Relaxed structures from a DFT study of interstitial H near the interface of SiO2 on the polar faces of 4H-SiC

They can include metastable forms and reference structures, such as a clean host or a free molecule. Learned potentials proposed many of the starting structures, and made any amorphous part.

A periodic cell (C91H9O63Si120, net moment 1 μB), relaxed in r2SCAN:
283
Lattice="11.0972 0 0 -0.4268 11.089 0 -0.8096 0.6209 25.9901" pbc="T T T"
C 4.067 4.635 0.497
C 4.922 1.618 0.641
C 9.959 3.034 0.641
C 3.162 7.616 0.647
C 1.875 2.371 0.742
C 0.979 5.31 0.732
C 6.17 6.852 0.715
C 10.863 0.087 0.763
C 7.017 3.854 0.775
C 9.186 6.051 0.786
C 0.184 8.278 0.817
C 8.288 9.012 0.772
C 5.305 9.779 0.815
C 2.315 10.56 0.784
C 7.874 0.872 1.009
Si 3.619 2.893 1.225
Si 2.756 5.843 1.187
Si 6.587 2.132 1.349
Si 0.572 3.565 1.321
Si 8.724 4.298 1.344
Si 5.74 5.111 1.298
Si 1.453 0.657 1.394
Si 9.596 1.34 1.39
Si -0.229 6.575 1.441
Si 7.866 7.3 1.369
Si 4.874 8.058 1.356
Si 1.891 8.81 1.36
Si 9.991 9.487 1.41
Si 7.008 10.234 1.411
Si 4.039 11.025 1.373
C 2.745 5.826 3.133
C 6.575 2.13 3.248
C 3.609 2.884 3.154
C 0.594 3.593 3.217
C 8.73 4.332 3.231
C 5.722 5.093 3.198
C 4.87 8.045 3.237
C 1.899 8.792 3.244
C 1.461 0.657 3.266
C 9.59 1.374 3.274
C -0.234 6.558 3.29
C 7.873 7.29 3.25
C 10 9.508 3.28
C 7.012 10.243 3.29
C 4.031 11.018 3.251
Si 5.298 3.37 3.845
Si 2.321 4.106 3.804
Si 4.44 6.317 3.836
Si 6.162 0.405 3.888
Si 3.178 1.165 3.858
Si 0.189 1.882 3.897
Si 8.291 2.61 3.87
Si 10.431 4.825 3.876
Si 7.436 5.565 3.852
Si 1.487 7.056 3.855
Si 9.574 7.788 3.902
Si 6.58 8.521 3.887
Si 3.602 9.288 3.878
Si 0.615 10.014 3.893
Si 8.72 10.739 3.903
C 5.301 3.366 5.746
C 2.327 4.108 5.722
C 7.436 5.574 5.746
C 4.444 6.324 5.738
C 1.484 7.059 5.75
C 6.159 0.402 5.772
C 3.176 1.159 5.761
C 0.187 1.885 5.779
C 8.29 2.615 5.758
C 10.432 4.834 5.759
C 9.575 7.793 5.781
C 6.58 8.533 5.771
C 3.602 9.288 5.771
C 0.616 10.017 5.783
C 8.72 10.746 5.784
Si 1.471 0.659 6.402
Si 9.57 1.385 6.387
Si 6.578 2.125 6.381
Si 3.601 2.88 6.386
Si 0.627 3.614 6.375
Si 8.72 4.342 6.371
Si 5.722 5.094 6.367
Si 2.751 5.826 6.383
Si -0.226 6.562 6.375
Si 7.859 7.303 6.38
Si 4.873 8.046 6.391
Si 1.9 8.784 6.398
Si 10.003 9.52 6.406
Si 7.008 10.26 6.405
Si 4.027 11.013 6.401
C 1.47 0.663 8.291
C 9.568 1.384 8.259
C 6.575 2.12 8.263
C 3.605 2.878 8.285
C 0.635 3.62 8.256
C 8.724 4.347 8.25
C 5.72 5.102 8.25
C 2.75 5.831 8.281
C -0.221 6.571 8.251
C 7.856 7.318 8.252
C 4.876 8.052 8.281
C 1.898 8.787 8.286
C 10.002 9.526 8.289
C 7.007 10.269 8.295
C 4.026 11.012 8.294
Si 6.986 3.849 8.846
Si 9.156 6.103 8.838
Si 7.866 0.909 8.921
Si 4.875 1.645 8.943
Si 1.901 2.395 8.925
Si 10.031 3.099 8.855
Si 4.026 4.601 8.923
Si 1.045 5.338 8.916
Si 6.157 6.82 8.902
Si 3.179 7.555 8.927
Si 0.188 8.291 8.909
Si 8.287 9.036 8.915
Si 5.3 9.775 8.933
Si 2.322 10.515 8.921
Si -0.674 11.259 8.912
C 10.042 3.092 10.716
C 6.978 3.843 10.697
C 9.155 6.114 10.687
C 7.868 0.917 10.831
C 1.899 2.408 10.828
C 4.031 4.606 10.83
C 1.045 5.342 10.826
C 6.159 6.823 10.798
C 3.184 7.562 10.831
C 0.184 8.291 10.799
C 8.284 9.041 10.81
C 5.301 9.778 10.837
C 2.32 10.52 10.808
C -0.678 11.27 10.802
C 4.873 1.647 10.871
Si 8.724 4.35 11.115
Si 1.464 0.674 11.408
Si 5.764 5.087 11.404
Si -0.266 6.559 11.412
Si 7.874 7.294 11.406
Si 1.888 8.795 11.426
Si 10.002 9.539 11.406
Si 9.576 1.421 11.456
Si 6.598 2.158 11.461
Si 3.593 2.898 11.502
Si 0.596 3.622 11.458
Si 2.759 5.841 11.469
Si 4.894 8.053 11.477
Si 7.009 10.277 11.458
Si 4.016 10.995 11.488
C 8.731 4.338 12.839
C 1.468 0.682 13.26
C 5.809 5.075 13.285
C -0.294 6.536 13.316
C 7.893 7.27 13.304
C 1.87 8.797 13.298
C 10.004 9.558 13.274
C 9.571 1.452 13.428
C 6.612 2.174 13.393
C 0.558 3.631 13.406
C 2.78 5.859 13.379
C 4.913 8.05 13.418
C 7.007 10.283 13.352
C 4.014 10.982 13.412
C 3.577 2.921 13.46
Si 7.629 5.436 13.817
Si 8.347 2.878 13.893
Si 10.188 4.793 13.864
Si 1.413 7.075 13.912
Si 9.586 7.819 13.873
Si 0.607 10.049 13.878
Si 8.72 10.779 13.944
Si 6.157 0.435 14
Si 3.155 1.151 13.959
Si 0.21 1.883 13.974
Si 5.34 3.407 13.973
Si 2.242 4.191 14.047
Si 4.555 6.294 13.951
Si 6.652 8.527 13.982
Si 3.55 9.217 14.033
C 8.714 4.403 15.164
H 1.245 7.159 15.358
O 9.522 7.962 15.504
O 0.653 10.233 15.518
O 6.026 0.49 15.621
O 2.942 1.053 15.59
O 0.399 1.69 15.63
O 5.501 3.599 15.608
O 4.825 6.149 15.581
O 6.972 8.569 15.615
O 3.336 8.945 15.646
O 8.72 10.531 15.578
O 1.997 4.464 15.666
Si 1.5 0.58 16.181
H 8.697 4.443 16.25
Si 8.466 9.023 16.157
Si 5.196 4.885 16.547
H 10.387 1.77 17.104
Si 2.413 5.128 17.094
O 2.472 6.739 17.07
Si 3.037 8.261 17.1
Si 6.226 0.75 17.197
O 7.424 1.825 17.365
O 3.884 4.551 17.426
O 6.285 5.203 17.694
O 8.722 8.986 17.726
O 1.571 0.469 17.773
O 6.141 10.389 17.847
O 4.901 1.359 17.919
O 4.457 8.264 17.855
O 1.929 9.087 17.937
O 9.997 1.553 17.961
O 1.51 4.605 18.327
Si 8.607 2.213 18.399
O 8.769 3.833 18.507
O 8.929 6.54 18.73
Si 5.555 9.114 18.669
Si 1.357 10.324 18.812
Si 8.343 8.034 18.972
O 6.729 8.07 19.061
Si 4.556 2.15 19.303
O 3.014 2.633 19.31
Si 5.9 4.966 19.296
O 5.53 3.407 19.511
Si 8.722 5.122 19.493
O -0.063 10.039 19.514
Si 1.93 3.758 19.657
O 8.186 1.57 19.827
H 4.841 5.86 19.751
O 4.883 9.67 20.006
O 2.407 10.666 19.976
O 0.576 3.071 20.213
O 7.25 5.206 20.163
O 8.968 8.662 20.317
O 4.804 1.14 20.54
O 9.848 4.956 20.637
Si 3.861 10.698 20.698
O 2.495 4.746 20.849
Si 10.061 9.764 20.768
Si 8.762 1.298 21.302
Si -0.441 3.719 21.3
O 9.287 11.079 21.311
O 1.129 6.809 21.74
O 9.635 2.58 21.767
O -0.151 9.143 21.975
Si 1.735 5.359 22.151
O 3.869 10.188 22.204
O 7.489 1.153 22.304
O 0.496 4.341 22.486
Si 0.257 7.776 22.702
H 3.332 10.526 22.926
O 10.011 6.995 23.183
O 2.621 5.591 23.487
Si 6.757 1.371 23.724
O 5.151 1.492 23.8
O 9.139 4.585 23.918
O 1.163 8.055 24.016
O 4.158 3.727 24.227
O 9.749 1.967 24.336
O 5.151 6.036 24.324
O 3.92 8.168 24.303
O 6.568 8.5 24.296
O 0.053 11.238 24.324
O 2.611 1.622 24.366
O 7.345 2.722 24.444
Si 9.681 6.032 24.425
O 2.473 10.175 24.427
O 8.841 10.266 24.377
Si 3.739 5.218 24.601
O 6.508 11.111 24.591
Si 4.068 2.228 24.749
Si 8.855 3.255 24.798
Si 5.332 7.572 24.843
Si 2.454 8.589 24.805
Si 7.37 9.789 24.925
Si 1.521 11.358 24.949
Si 9.688 11.582 24.905
O -0.03 5.839 25.273
O 8.509 6.754 25.312
H 1.001 2.975 25.636
H 6.233 4.454 25.672
H -0.652 8.865 25.712
H 4.53 10.439 25.712

A periodic cell (C91H9O63Si120, charge -1), relaxed in r2SCAN:
283
Lattice="11.0972 0 0 -0.4268 11.089 0 -0.8096 0.6209 25.9901" pbc="T T T"
C 4.071 4.632 0.501
C 9.955 3.032 0.632
C 3.173 7.616 0.648
C 4.929 1.619 0.651
C 1.881 2.369 0.747
C 0.99 5.307 0.738
C 6.175 6.846 0.72
C 10.868 0.091 0.773
C 7.022 3.842 0.777
C 9.192 6.051 0.791
C 0.191 8.276 0.819
C 8.286 9.024 0.759
C 5.32 9.785 0.819
C 2.321 10.56 0.79
C 7.885 0.871 0.863
Si 3.63 2.883 1.227
Si 2.765 5.842 1.189
Si 6.649 2.077 1.325
Si 0.565 3.556 1.312
Si 8.727 4.29 1.336
Si 5.753 5.099 1.296
Si 1.449 0.655 1.396
Si 9.528 1.32 1.365
Si -0.223 6.573 1.439
Si 7.872 7.313 1.359
Si 4.89 8.067 1.353
Si 1.897 8.811 1.357
Si 9.989 9.492 1.399
Si 7.032 10.309 1.386
Si 4.051 11.027 1.37
C 2.754 5.827 3.136
C 6.578 2.133 3.247
C 3.615 2.884 3.158
C 0.6 3.592 3.215
C 8.736 4.33 3.23
C 5.729 5.091 3.199
C 7.88 7.291 3.247
C 4.878 8.045 3.238
C 1.906 8.792 3.244
C 1.47 0.657 3.271
C 9.604 1.377 3.272
C -0.227 6.557 3.292
C 10.005 9.507 3.278
C 7.019 10.239 3.287
C 4.039 11.018 3.253
Si 5.311 3.362 3.837
Si 2.326 4.104 3.797
Si 7.444 5.564 3.842
Si 4.45 6.317 3.83
Si 1.494 7.056 3.849
Si 6.178 0.408 3.876
Si 3.186 1.163 3.853
Si 0.188 1.88 3.888
Si 8.296 2.601 3.857
Si 10.435 4.822 3.868
Si 9.579 7.79 3.893
Si 6.591 8.531 3.877
Si 3.611 9.29 3.871
Si 0.618 10.015 3.885
Si 8.722 10.747 3.889
C 5.306 3.368 5.748
C 2.333 4.109 5.721
C 7.443 5.573 5.744
C 4.451 6.324 5.737
C 1.49 7.059 5.749
C 6.166 0.402 5.771
C 3.184 1.159 5.761
C 0.197 1.886 5.78
C 8.297 2.615 5.758
C 10.439 4.834 5.757
C 9.582 7.793 5.779
C 6.586 8.531 5.771
C 3.609 9.287 5.77
C 0.623 10.017 5.781
C 8.728 10.746 5.782
Si 1.478 0.661 6.393
Si 9.578 1.385 6.376
Si 6.585 2.125 6.37
Si 3.609 2.881 6.378
Si 0.633 3.613 6.368
Si 8.726 4.34 6.362
Si 5.729 5.093 6.359
Si 2.758 5.826 6.374
Si -0.22 6.562 6.366
Si 7.864 7.303 6.372
Si 4.882 8.046 6.383
Si 1.907 8.785 6.389
Si 10.008 9.521 6.397
Si 7.016 10.26 6.393
Si 4.036 11.013 6.392
C 8.731 4.347 8.248
C 5.727 5.102 8.248
C -0.214 6.571 8.248
C 1.477 0.663 8.29
C 9.575 1.384 8.257
C 6.582 2.12 8.261
C 3.611 2.878 8.284
C 0.641 3.62 8.254
C 2.757 5.831 8.279
C 7.863 7.318 8.25
C 4.883 8.052 8.279
C 1.905 8.786 8.284
C 10.008 9.525 8.286
C 7.014 10.269 8.292
C 4.033 11.011 8.292
Si 10.037 3.098 8.847
Si 6.993 3.849 8.839
Si 9.163 6.103 8.831
Si 7.872 0.909 8.912
Si 4.882 1.645 8.934
Si 1.907 2.395 8.917
Si 4.033 4.601 8.915
Si 1.052 5.338 8.908
Si 6.164 6.82 8.895
Si 3.186 7.555 8.919
Si 0.195 8.291 8.9
Si 8.294 9.036 8.907
Si 5.308 9.775 8.925
Si 2.33 10.515 8.913
Si -0.667 11.258 8.903
C 10.049 3.092 10.712
C 6.984 3.843 10.694
C 9.162 6.114 10.683
C 7.875 0.916 10.827
C 1.906 2.408 10.825
C 4.037 4.606 10.827
C 1.052 5.342 10.823
C 6.166 6.823 10.795
C 3.191 7.562 10.828
C 0.19 8.291 10.795
C 8.291 9.04 10.807
C 5.308 9.778 10.834
C 2.327 10.52 10.804
C -0.671 11.269 10.798
C 4.879 1.647 10.868
Si 8.731 4.35 11.108
Si 1.471 0.673 11.4
Si 9.582 1.421 11.447
Si 0.603 3.622 11.45
Si 5.77 5.086 11.397
Si -0.259 6.559 11.405
Si 7.881 7.294 11.398
Si 1.894 8.795 11.418
Si 10.009 9.539 11.398
Si 6.604 2.158 11.454
Si 3.6 2.898 11.495
Si 2.765 5.841 11.462
Si 4.901 8.053 11.469
Si 7.015 10.277 11.451
Si 4.022 10.995 11.481
C 8.737 4.338 12.833
C 1.474 0.681 13.254
C 5.815 5.075 13.28
C -0.288 6.536 13.312
C 7.899 7.27 13.299
C 1.876 8.796 13.293
C 10.01 9.558 13.269
C 7.014 10.283 13.347
C 9.578 1.451 13.423
C 6.619 2.173 13.39
C 0.565 3.632 13.4
C 2.786 5.859 13.376
C 4.919 8.05 13.414
C 4.021 10.982 13.407
C 3.583 2.92 13.456
Si 7.635 5.436 13.81
Si 8.354 2.877 13.887
Si 10.194 4.793 13.858
Si 4.562 6.294 13.945
Si 1.419 7.075 13.906
Si 9.592 7.818 13.867
Si 0.613 10.048 13.87
Si 8.726 10.779 13.938
Si 6.163 0.435 13.995
Si 3.162 1.15 13.953
Si 0.217 1.883 13.964
Si 5.347 3.407 13.967
Si 2.248 4.191 14.042
Si 6.659 8.527 13.976
Si 3.557 9.217 14.026
C 8.721 4.403 15.159
H 1.252 7.159 15.352
O 9.528 7.962 15.499
O 0.656 10.233 15.51
O 6.031 0.488 15.617
O 2.949 1.05 15.585
O 0.408 1.692 15.621
O 5.508 3.6 15.603
O 4.833 6.15 15.576
O 6.978 8.569 15.61
O 3.342 8.946 15.64
O 8.726 10.53 15.573
O 2.002 4.465 15.661
Si 1.504 0.579 16.174
H 8.703 4.444 16.244
Si 8.471 9.022 16.152
Si 5.203 4.885 16.542
H 10.397 1.794 17.064
Si 2.42 5.128 17.089
O 2.482 6.74 17.063
Si 3.043 8.263 17.094
Si 6.235 0.754 17.192
O 7.434 1.829 17.349
O 3.89 4.551 17.418
O 6.291 5.204 17.689
O 8.726 8.985 17.721
O 1.571 0.467 17.764
O 6.148 10.393 17.843
O 4.911 1.364 17.914
O 10.011 1.571 17.922
O 4.462 8.271 17.85
O 1.928 9.085 17.926
O 1.517 4.61 18.321
Si 8.622 2.217 18.381
O 8.774 3.839 18.494
O 8.932 6.541 18.724
Si 5.559 9.121 18.668
Si 1.356 10.321 18.805
Si 8.347 8.035 18.971
O 6.733 8.075 19.055
Si 4.559 2.151 19.299
O 3.019 2.638 19.297
Si 5.908 4.964 19.292
O 5.537 3.406 19.503
Si 8.732 5.122 19.489
O -0.062 10.033 19.507
Si 1.935 3.763 19.655
H 4.849 5.859 19.745
O 8.213 1.562 19.799
O 4.883 9.675 20.001
O 2.412 10.669 19.958
O 0.582 3.073 20.203
O 7.258 5.206 20.156
O 8.973 8.661 20.312
O 4.801 1.141 20.535
O 9.859 4.954 20.627
Si 3.858 10.7 20.699
O 2.505 4.749 20.843
Si 10.067 9.762 20.77
Si 8.758 1.296 21.293
Si -0.434 3.716 21.3
O 9.294 11.079 21.299
O 9.64 2.576 21.749
O 1.138 6.806 21.734
O -0.14 9.135 21.967
O 7.466 1.154 22.248
Si 1.747 5.358 22.152
O 3.844 10.176 22.195
O 0.511 4.335 22.476
Si 0.272 7.774 22.707
H 3.35 10.525 22.943
O 10.031 6.991 23.189
O 2.63 5.592 23.484
Si 6.759 1.361 23.703
O 5.151 1.494 23.799
O 9.186 4.576 23.912
O 1.19 8.058 24.005
O 4.146 3.721 24.227
O 9.749 1.957 24.333
O 7.359 2.768 24.287
O 5.148 6.028 24.326
O 3.941 8.177 24.305
O 6.607 8.443 24.305
O 0.058 11.24 24.332
O 2.619 1.62 24.372
Si 9.705 6.021 24.433
O 2.481 10.179 24.429
O 8.852 10.265 24.388
O 6.472 11.011 24.413
Si 3.741 5.209 24.611
Si 4.082 2.222 24.766
Si 8.841 3.244 24.784
Si 2.475 8.594 24.81
Si 5.346 7.559 24.851
Si 7.37 9.779 24.906
Si 9.691 11.583 24.923
Si 1.526 11.36 24.957
O 0.001 5.851 25.274
O 8.531 6.737 25.316
H 1.009 2.967 25.64
H 6.245 4.439 25.673
H -0.646 8.863 25.714
H 4.549 10.453 25.716

A periodic cell (C91H9O63Si120, charge +1), relaxed in HSE06:
283
Lattice="11.0972 0 0 -0.4268 11.089 0 -0.8096 0.6209 25.9901" pbc="T T T"
C 4.063 4.63 0.51
C 3.165 7.606 0.647
C 7.947 0.991 0.714
C 4.922 1.628 0.662
C 0.973 5.286 0.728
C 6.167 6.85 0.714
C 8.3 8.996 0.738
C 10.867 0.082 0.782
C 1.888 2.364 0.766
C 10.005 3.026 0.763
C 7.036 3.873 0.767
C 9.194 6.047 0.795
C 0.192 8.27 0.818
C 5.303 9.794 0.786
C 2.324 10.546 0.789
Si 2.753 5.837 1.193
Si 6.587 2.168 1.341
Si 3.622 2.898 1.255
Si 5.738 5.118 1.303
Si 4.876 8.062 1.349
Si 7.029 10.259 1.291
Si 1.471 0.648 1.41
Si 0.614 3.566 1.391
Si 8.735 4.31 1.387
Si -0.221 6.566 1.448
Si 7.864 7.29 1.373
Si 1.899 8.798 1.371
Si 9.999 9.471 1.413
Si 4.04 11.027 1.384
Si 9.643 1.334 1.473
C 2.75 5.826 3.132
C 6.602 2.129 3.217
C 3.619 2.885 3.167
C 5.731 5.094 3.194
C 7.88 7.297 3.242
C 4.878 8.054 3.223
C 1.907 8.79 3.245
C 7.036 10.292 3.191
C 4.038 11.021 3.249
C 1.47 0.653 3.272
C 9.593 1.369 3.302
C 0.614 3.591 3.257
C 8.739 4.339 3.252
C -0.221 6.555 3.293
C 10.006 9.504 3.276
Si 5.311 3.371 3.843
Si 2.34 4.111 3.831
Si 4.448 6.323 3.833
Si 6.592 8.547 3.846
Si 6.173 0.411 3.867
Si 3.187 1.165 3.869
Si 0.206 1.879 3.92
Si 8.299 2.618 3.885
Si 10.444 4.829 3.896
Si 7.439 5.575 3.861
Si 1.498 7.056 3.864
Si 9.584 7.785 3.903
Si 3.609 9.29 3.879
Si 0.623 10.01 3.899
Si 8.728 10.732 3.903
C 6.171 0.404 5.749
C 5.314 3.365 5.735
C 2.341 4.111 5.731
C 7.442 5.58 5.742
C 4.453 6.328 5.727
C 1.493 7.06 5.749
C 6.59 8.552 5.734
C 3.184 1.16 5.76
C 0.195 1.883 5.786
C 8.296 2.618 5.758
C 10.441 4.835 5.765
C 9.584 7.793 5.774
C 3.608 9.291 5.762
C 0.622 10.016 5.78
C 8.723 10.743 5.774
Si 1.48 0.656 6.407
Si 9.576 1.383 6.387
Si 6.586 2.124 6.378
Si 3.613 2.88 6.389
Si 0.637 3.615 6.382
Si 8.727 4.347 6.374
Si 5.729 5.097 6.362
Si 2.761 5.83 6.387
Si -0.216 6.565 6.376
Si 7.864 7.313 6.367
Si 4.884 8.053 6.377
Si 1.908 8.785 6.398
Si 10.009 9.519 6.404
Si 7.014 10.265 6.399
Si 4.037 11.014 6.395
C 8.728 4.348 8.243
C 5.724 5.102 8.238
C -0.214 6.572 8.243
C 7.858 7.323 8.234
C 1.477 0.663 8.287
C 9.573 1.382 8.251
C 6.579 2.117 8.253
C 3.613 2.877 8.279
C 0.642 3.619 8.252
C 2.757 5.832 8.276
C 4.885 8.055 8.264
C 1.905 8.788 8.279
C 10.007 9.527 8.28
C 7.011 10.271 8.282
C 4.034 11.012 8.283
Si 10.037 3.097 8.847
Si 6.989 3.849 8.834
Si 9.16 6.107 8.824
Si 7.87 0.909 8.915
Si 4.88 1.644 8.94
Si 1.908 2.395 8.922
Si 4.032 4.6 8.918
Si 1.051 5.338 8.912
Si 6.161 6.822 8.89
Si 3.187 7.557 8.918
Si 0.194 8.293 8.902
Si 8.291 9.038 8.906
Si 5.305 9.775 8.925
Si 2.331 10.516 8.917
Si -0.668 11.258 8.907
C 10.047 3.088 10.701
C 6.978 3.841 10.679
C 9.157 6.116 10.667
C 7.871 0.916 10.818
C 1.904 2.407 10.819
C 4.034 4.604 10.818
C 1.048 5.339 10.815
C 6.161 6.823 10.781
C 3.189 7.562 10.816
C 0.188 8.29 10.785
C 8.286 9.041 10.794
C 5.303 9.778 10.825
C 2.325 10.521 10.799
C -0.674 11.269 10.79
C 4.876 1.645 10.862
Si 8.727 4.349 11.088
Si 1.467 0.673 11.398
Si 9.579 1.42 11.447
Si 6.601 2.158 11.449
Si 0.598 3.619 11.45
Si 5.767 5.086 11.388
Si -0.264 6.557 11.396
Si 7.877 7.293 11.388
Si 1.892 8.794 11.413
Si 10.005 9.537 11.39
Si 7.011 10.277 11.446
Si 3.597 2.897 11.496
Si 2.762 5.839 11.455
Si 4.896 8.053 11.466
Si 4.019 10.995 11.485
C 8.733 4.337 12.809
C 1.466 0.68 13.249
C 5.813 5.075 13.264
C -0.294 6.53 13.293
C 7.893 7.265 13.28
C 1.872 8.794 13.281
C 10.004 9.554 13.254
C 7.007 10.282 13.335
C 9.569 1.448 13.41
C 6.615 2.175 13.375
C 3.577 2.919 13.449
C 0.557 3.627 13.393
C 2.782 5.857 13.359
C 4.912 8.05 13.402
C 4.016 10.982 13.411
Si 10.187 4.79 13.837
Si 7.632 5.432 13.788
Si 9.586 7.813 13.848
Si 8.349 2.878 13.864
Si 4.558 6.292 13.93
Si 1.414 7.07 13.888
Si 0.607 10.045 13.858
Si 8.721 10.773 13.927
Si 6.162 0.439 13.99
Si 3.149 1.149 13.954
Si 0.204 1.878 13.967
Si 5.344 3.409 13.955
Si 2.241 4.19 14.029
Si 6.655 8.523 13.958
Si 3.548 9.214 14.026
C 8.715 4.399 15.126
H 1.243 7.149 15.333
O 9.523 7.95 15.477
O 0.647 10.223 15.494
O 6.06 0.517 15.612
O 2.919 1.048 15.582
O 0.373 1.672 15.623
O 5.511 3.607 15.586
O 1.994 4.467 15.644
O 4.83 6.149 15.556
O 6.976 8.559 15.586
O 3.326 8.948 15.64
O 8.723 10.514 15.557
Si 8.466 9.005 16.128
Si 1.476 0.566 16.165
H 8.701 4.436 16.211
Si 5.198 4.889 16.523
O 2.458 6.744 17.035
Si 2.414 5.137 17.064
Si 3.001 8.268 17.09
Si 6.208 0.74 17.197
H 10.355 1.7 17.265
O 3.883 4.561 17.396
O 7.411 1.786 17.454
O 6.276 5.206 17.68
O 8.71 8.953 17.699
O 1.519 0.437 17.761
O 6.094 10.372 17.834
O 4.878 1.361 17.896
O 4.399 8.28 17.884
O 1.87 9.067 17.929
O 9.955 1.505 18.119
O 1.526 4.632 18.314
Si 8.563 2.194 18.503
O 8.737 3.813 18.549
Si 5.528 9.106 18.671
O 8.916 6.527 18.757
Si 1.327 10.307 18.813
Si 8.316 8.022 18.952
O 6.704 8.058 19.033
Si 4.548 2.155 19.277
O 3.013 2.65 19.305
Si 5.875 4.968 19.273
O 5.524 3.406 19.487
Si 8.686 5.114 19.516
Si 1.946 3.791 19.638
O -0.057 10.045 19.602
H 4.806 5.851 19.725
O 2.417 10.648 19.943
O 8.128 1.614 19.967
O 4.904 9.669 20.032
O 0.589 3.115 20.191
O 7.209 5.215 20.165
O 8.923 8.675 20.294
O 4.802 1.141 20.51
O 9.795 4.928 20.675
Si 3.858 10.703 20.676
O 2.501 4.767 20.848
Si 10.014 9.741 20.803
Si -0.419 3.726 21.291
Si 8.791 1.32 21.395
O 9.22 11.042 21.378
O 1.106 6.81 21.741
O 9.742 2.544 21.808
O -0.273 9.071 22.043
Si 1.735 5.369 22.142
O 3.865 10.26 22.206
O 0.498 4.353 22.487
O 7.608 1.326 22.557
Si 0.201 7.707 22.731
H 3.207 10.471 22.869
O 9.992 6.841 23.2
O 2.598 5.62 23.492
Si 6.735 1.144 23.869
O 5.222 1.588 23.908
O 1.116 7.986 24.048
O 8.918 4.472 24.067
O 4.044 3.71 24.218
O 5.125 5.976 24.343
O 3.918 8.134 24.309
O 6.645 8.302 24.292
O 2.63 1.553 24.37
O 9.823 1.991 24.363
O 2.429 10.111 24.402
O 8.759 10.342 24.373
O 6.278 10.755 24.437
O 0.04 11.196 24.352
Si 9.628 5.924 24.46
Si 3.69 5.208 24.609
Si 4.032 2.236 24.789
Si 5.324 7.509 24.84
Si 2.434 8.534 24.797
Si 7.366 9.646 24.89
Si 9.693 11.574 24.93
Si 8.943 3.167 25.014
Si 1.518 11.306 24.956
O 7.449 2.078 25.188
O -0.085 5.686 25.301
O 8.54 6.747 25.347
H 1.008 2.99 25.662
H 6.254 4.513 25.663
H -0.633 8.851 25.714
H 4.456 10.422 25.685
